Relaxed surfaces of Ga7AlAs8 (F-43m)

Miller indices refer to the conventional cell with roughly a = 11.5 Å. A slab's termination, or an adsorbate's site, needn't be the most stable one. Unless it was free, the lattice is the bulk crystal's, which may come from another functional.

A (110) slab (3 Al, 24 As and 21 Ga atoms), relaxed in r2SCAN+rVV10 with the first 16 atoms held:
48
Lattice="7.9886 0 0 0 11.2976 0 0 0 23.9276" pbc="T T F"
As 0 1.412 10.966
As 3.994 1.411 10.965
Ga 1.999 2.824 10.968
Ga 5.99 2.824 10.968
As 0 7.06 10.968
As 3.994 7.061 10.966
Ga 1.995 8.473 10.964
Ga 5.993 8.473 10.964
Ga 0 0 12.963
Ga 3.994 0.003 12.963
As 1.996 4.238 12.963
As 5.993 4.238 12.963
Al 0 5.649 12.963
Ga 3.994 5.646 12.963
As 1.997 9.885 12.963
As 5.991 9.885 12.963
As 0 1.251 6.748
As 3.994 1.268 6.748
As 0 6.898 6.737
As 3.994 6.9 6.747
Ga 1.993 2.441 7.42
Ga 5.996 2.441 7.42
Ga 1.994 8.085 7.412
Ga 5.994 8.085 7.412
Ga 0 0.04 8.904
Al 3.994 0.049 8.889
Ga 0 5.701 8.899
Ga 3.994 5.696 8.902
As 1.996 4.277 8.984
As 5.993 4.277 8.984
As 2 9.921 8.979
As 5.989 9.921 8.979
As 0 7.096 14.949
As 0 1.446 14.951
As 3.994 1.444 14.959
Ga 1.998 2.869 15.025
Ga 5.99 2.869 15.025
As 3.994 7.096 14.95
Ga 1.998 8.522 15.034
Ga 5.991 8.522 15.034
Ga 0 5.264 16.52
Ga 3.994 5.263 16.518
Ga 0 10.912 16.526
Al 3.994 10.903 16.523
As 1.998 4.074 17.184
As 5.99 4.074 17.184
As 1.991 9.722 17.191
As 5.997 9.722 17.191

A (100) slab (2 Al, 16 As and 14 Ga atoms), relaxed in r2SCAN+rVV10:
32
Lattice="7.9886 0 0 0 7.9886 0 0 0 25.2376" pbc="T T F"
Ga 5.996 2.002 8.121
Ga 1.992 5.986 8.121
As 0.288 1.996 8.256
As 3.718 1.993 8.257
As 4.27 5.996 8.257
As 7.701 5.992 8.256
Ga 0 0 9.773
Ga 3.994 0 9.783
Ga 0 3.994 9.773
Al 3.994 3.994 9.756
As 5.995 0.003 11.213
As 2.003 3.999 11.202
As 5.986 3.989 11.202
As 1.994 7.986 11.213
Ga 1.993 2.003 12.613
Ga 5.997 2.002 12.625
Ga 1.991 5.987 12.625
Ga 5.996 5.986 12.613
As 0.005 1.992 14.036
As 3.991 2 14.025
As 3.997 5.988 14.025
As 7.984 5.997 14.036
Al 0 0 15.482
Ga 3.994 0 15.454
Ga 0 3.994 15.464
Ga 3.994 3.994 15.464
As 5.987 0.276 16.98
As 5.99 3.707 16.982
As 1.998 4.282 16.982
As 2.001 7.713 16.98
Ga 1.992 2.002 17.116
Ga 5.996 5.987 17.116

A (311) slab (3 Al, 24 As and 21 Ga atoms), relaxed in r2SCAN+rVV10 with the first 16 atoms held:
48
Lattice="7.9886 0 0 -3.9943 13.2476 0 0 0 22.8825" pbc="T T F"
As 3.994 0 10.376
As -1.997 6.624 10.376
As 1.997 6.624 10.376
As -3.994 13.246 10.377
Ga 1.995 4.213 10.801
Ga 5.993 4.213 10.801
Ga 0 10.838 10.805
Al 3.994 10.839 10.802
As 0 3.614 12.081
As 3.994 3.613 12.08
As -1.999 10.237 12.079
As 1.999 10.237 12.079
Ga 0 1.205 12.503
Ga 3.994 1.204 12.505
Ga -1.995 7.83 12.506
Ga 1.995 7.83 12.506
As -0.724 6.095 6.807
As 4.73 6.137 6.804
As -1.264 12.742 6.816
As 1.267 12.725 6.809
Ga -0.127 3.999 7.785
Al 4.115 4.04 7.801
Ga 1.87 10.628 7.781
Ga -1.879 10.65 7.797
As 1.993 3.063 8.55
As 3.989 9.69 8.56
As 5.981 2.835 8.698
As -0.004 9.461 8.706
Ga 5.947 0.404 9.046
Ga 2.051 0.534 9.016
Ga -0.045 7.024 9.04
Ga 4.051 7.151 9.009
As 3.974 7.148 13.75
As 5.973 0.526 13.752
As 2.015 0.595 13.755
As 0.021 7.214 13.761
Ga 3.993 4.699 14.322
Al -0.016 4.825 14.335
Ga 1.999 11.323 14.322
Ga -2.016 11.456 14.333
Ga 4.73 8.819 15.339
Ga 1.218 2.223 15.384
Ga 6.73 2.189 15.351
Ga -0.772 8.861 15.373
As 2.01 4.419 15.703
As 5.961 4.392 15.709
As 3.967 11.026 15.72
As 0.011 11.067 15.712

A (331) slab (4 Al, 32 As and 28 Ga atoms), relaxed in r2SCAN+rVV10 with the first 32 atoms held:
64
Lattice="7.9886 0 0 3.9943 17.4107 0 0 0 23.3372" pbc="T T F"
Ga 3.994 7.328 9.564
Al 7.989 7.331 9.564
Ga 5.99 16.036 9.562
Ga 9.988 16.036 9.562
As 1.996 5.957 9.887
As 5.993 5.957 9.887
As 3.994 14.661 9.889
As 7.989 14.662 9.888
Ga 3.994 1.835 10.859
Ga 7.989 1.833 10.86
Ga 5.993 10.539 10.861
Ga 9.984 10.539 10.861
As 1.997 0.458 11.184
As 5.991 0.458 11.184
As 3.994 9.164 11.184
As 7.989 9.162 11.182
Ga 1.999 5.04 12.154
Ga 5.99 5.04 12.154
Al 3.994 13.745 12.156
Ga 7.989 13.743 12.156
As 3.994 3.665 12.481
As 7.989 3.665 12.479
As 5.99 12.372 12.479
As 9.987 12.372 12.479
Ga 3.994 8.247 13.451
Ga 7.989 8.25 13.451
Ga 5.99 16.953 13.453
Ga 9.988 16.953 13.453
As 1.997 6.873 13.775
As 5.991 6.873 13.775
As 3.994 15.577 13.774
As 7.989 15.578 13.775
As 3.995 7.888 7.1
As 7.989 7.895 7.114
As 5.993 16.594 7.096
As 9.986 16.595 7.096
Al 3.995 0.466 7.425
Ga 7.99 0.458 7.372
Ga 5.989 9.176 7.396
Ga 9.99 9.175 7.396
As 3.996 2.69 8.403
As 7.99 2.666 8.402
As 5.997 11.383 8.404
As 9.984 11.383 8.404
Ga 1.99 3.976 8.616
Ga 6.001 3.976 8.616
Ga 3.996 12.674 8.621
Ga 7.99 12.691 8.597
Al 3.996 2.543 14.796
Ga 7.99 2.517 14.819
Ga 6.005 11.217 14.81
Ga 9.976 11.217 14.81
As 2.006 1.198 15.193
As 5.987 1.197 15.193
As 3.996 9.896 15.202
As 7.991 9.874 15.232
Ga 1.994 5.31 15.656
Ga 5.997 5.311 15.656
Ga 3.996 14.019 15.658
Ga 7.99 14.017 15.659
As 3.995 4.346 16.528
As 7.99 4.341 16.543
As 5.993 13.042 16.532
As 9.986 13.042 16.532

A (210) slab (5 Al, 40 As and 35 Ga atoms), relaxed in r2SCAN+rVV10 with the first 40 atoms held:
80
Lattice="11.2976 0 0 -5.6488 12.6311 0 0 0 28.4656" pbc="T T F"
As 4.238 0.631 11.391
As 9.885 0.632 11.392
As 1.411 6.946 11.392
As 7.061 6.947 11.392
Al 0 5.052 12.024
Ga 5.649 5.052 12.024
Ga -2.824 11.37 12.025
Ga 2.824 11.366 12.022
As 1.411 3.159 12.655
As 7.061 3.158 12.655
As -1.412 9.473 12.655
As 4.238 9.474 12.656
Ga 0.003 1.263 13.287
Ga 5.646 1.263 13.287
Ga -2.824 7.577 13.289
Ga 2.824 7.58 13.284
As -1.411 5.684 13.917
As 4.237 5.684 13.918
As -4.238 11.998 13.919
As 1.412 12 13.918
Ga 2.824 3.787 14.549
Ga 0 10.105 14.55
Al 5.649 10.105 14.55
Ga 8.473 3.792 14.551
As 4.238 1.895 15.183
As 9.885 1.895 15.181
As 1.412 8.21 15.181
As 7.06 8.211 15.181
Ga 2.824 0.001 15.811
Ga 8.473 -0.001 15.815
Ga -0.003 6.316 15.813
Ga 5.651 6.316 15.813
As 1.412 4.421 16.444
As 7.06 4.42 16.445
As -1.412 10.736 16.444
As 4.238 10.736 16.443
Ga 0 2.526 17.076
Al 5.649 2.526 17.076
Ga -2.824 8.839 17.075
Ga 2.824 8.844 17.077
As -1.053 11.836 7.495
Ga 2.985 0.703 8.09
As -1.119 8.114 8.715
Ga -2.316 10.152 8.726
As 1.313 2.138 8.81
As 6.486 2.577 8.976
Al 5.82 0.162 9.573
Ga 0.366 0.184 9.869
Ga -2.332 6.446 9.946
As 4.571 4.18 9.97
As -1.214 4.352 9.972
As 1.657 10.835 9.957
Ga 3.649 6.768 10.12
As -4.325 10.599 10.051
Ga 8.392 2.707 10.655
Ga 5.482 8.655 10.747
Ga 0.136 9.043 10.696
Ga 2.876 2.576 10.799
As 7.107 0.644 17.741
As 4.243 6.881 17.733
As -1.363 6.96 17.651
As 1.495 0.727 17.799
Ga 5.955 11.323 17.94
Ga 8.49 5.127 18.331
Ga 0.135 11.275 18.339
Ga 2.875 4.895 18.412
As 9.697 2.985 18.953
As 7.022 9.525 19.014
As 1.606 9.492 19.115
As 4.493 3.172 19.168
Ga 6.104 7.301 19.225
Ga 3.444 1.022 19.286
Al 0.073 7.605 19.534
Ga -0.011 4.365 19.921
Ga 7.396 1.736 20.143
As 1.664 5.817 20.418
Ga -2.3 9.835 20.375
As 7.662 6.053 20.53
As -1.092 11.904 20.472
As -1.819 7.675 21.266

A (110) slab (3 Al, 24 As and 21 Ga atoms), relaxed in r2SCAN+rVV10:
48
Lattice="7.9886 0 0 0 11.2976 0 0 0 25.9266" pbc="T T F"
As 0 6.938 6.745
As 3.994 6.928 6.733
Ga 2.003 8.034 7.405
Ga 5.986 8.034 7.405
As 1.992 4.148 8.692
As 5.996 4.148 8.692
Ga 3.994 5.541 8.861
Al 0 5.563 8.863
As 1.997 9.968 8.922
As 5.991 9.968 8.922
Ga 0 11.192 9.441
Ga 3.994 11.194 9.441
Ga 1.996 3.107 10.841
Ga 5.993 3.107 10.841
As 0 7.089 10.883
As 3.994 7.087 10.879
As 0 1.64 11.035
As 3.994 1.641 11.034
Ga 1.998 8.481 11.017
Ga 5.99 8.481 11.017
Ga 0 0.105 12.963
Al 3.994 0.121 12.963
As 1.999 4.361 12.963
As 5.989 4.361 12.963
Ga 0 5.781 12.963
Ga 3.994 5.788 12.963
As 2.001 9.982 12.963
As 5.988 9.982 12.963
As 0 1.64 14.892
As 3.994 1.641 14.893
Ga 1.998 8.481 14.91
Ga 5.99 8.481 14.91
As 0 7.089 15.044
As 3.994 7.087 15.048
Ga 1.996 3.107 15.085
Ga 5.993 3.107 15.085
Ga 0 11.192 16.486
Ga 3.994 11.194 16.486
As 1.997 9.968 17.004
As 5.991 9.968 17.004
Ga 3.994 5.541 17.066
Al 0 5.563 17.063
As 1.992 4.148 17.234
As 5.996 4.148 17.234
Ga 2.003 8.034 18.522
Ga 5.986 8.034 18.522
As 0 6.938 19.181
As 3.994 6.928 19.193

A (110) slab (5 Al, 40 As and 35 Ga atoms), relaxed in r2SCAN+rVV10 with the first 32 atoms held:
80
Lattice="7.9886 0 0 0 11.2976 0 0 0 31.9162" pbc="T T F"
Ga 0 0 12.963
Ga 3.994 0.003 12.963
As 1.996 4.238 12.963
As 5.993 4.238 12.963
Al 0 5.649 12.963
Ga 3.994 5.646 12.963
As 1.997 9.885 12.963
As 5.991 9.885 12.963
As 0 1.412 14.96
As 3.994 1.411 14.962
Ga 1.999 2.824 14.959
Ga 5.99 2.824 14.959
As 0 7.06 14.959
As 3.994 7.061 14.96
Ga 1.995 8.473 14.962
Ga 5.993 8.473 14.962
Al 3.994 0 16.958
As 1.997 4.237 16.958
As 5.991 4.237 16.958
Ga 3.994 5.649 16.958
Ga 0 5.651 16.958
As 1.999 9.886 16.958
As 5.99 9.886 16.958
Ga 0 11.295 16.958
As 0 1.412 18.955
As 3.994 1.411 18.953
Ga 1.999 2.824 18.957
Ga 5.99 2.824 18.957
As 0 7.06 18.956
As 3.994 7.061 18.955
Ga 1.995 8.473 18.953
Ga 5.993 8.473 18.953
As 0 1.235 6.736
As 3.994 1.262 6.736
As 0 6.877 6.725
As 3.994 6.89 6.739
Ga 1.99 2.427 7.416
Ga 5.999 2.427 7.416
Ga 1.989 8.067 7.409
Ga 5.999 8.067 7.409
Ga 0 0.015 8.886
Al 3.994 0.026 8.867
Ga 0 5.675 8.883
Ga 3.994 5.673 8.886
As 1.996 4.255 8.989
As 5.993 4.255 8.989
As 2 9.9 8.98
As 5.988 9.9 8.98
As 0 1.391 10.945
As 3.994 1.386 10.938
As 0 7.043 10.946
As 3.994 7.042 10.947
Ga 2 2.812 10.987
Ga 5.989 2.812 10.987
Ga 1.997 8.465 10.982
Ga 5.992 8.465 10.982
Al 0 5.643 20.938
Ga 3.994 5.635 20.934
Ga 0 11.286 20.935
Ga 3.994 11.291 20.938
As 1.995 4.217 20.974
As 5.994 4.217 20.974
As 1.998 9.864 20.974
As 5.991 9.864 20.974
As 0 1.423 22.937
As 3.994 1.422 22.947
As 0 7.076 22.937
As 3.994 7.074 22.937
Ga 1.998 2.844 23.032
Ga 5.99 2.844 23.032
Ga 1.998 8.497 23.042
Ga 5.99 8.497 23.042
Ga 0 5.245 24.512
Ga 3.994 5.245 24.512
Ga 0 10.895 24.52
Al 3.994 10.884 24.516
As 1.998 4.058 25.184
As 5.991 4.058 25.184
As 1.991 9.707 25.192
As 5.997 9.707 25.192
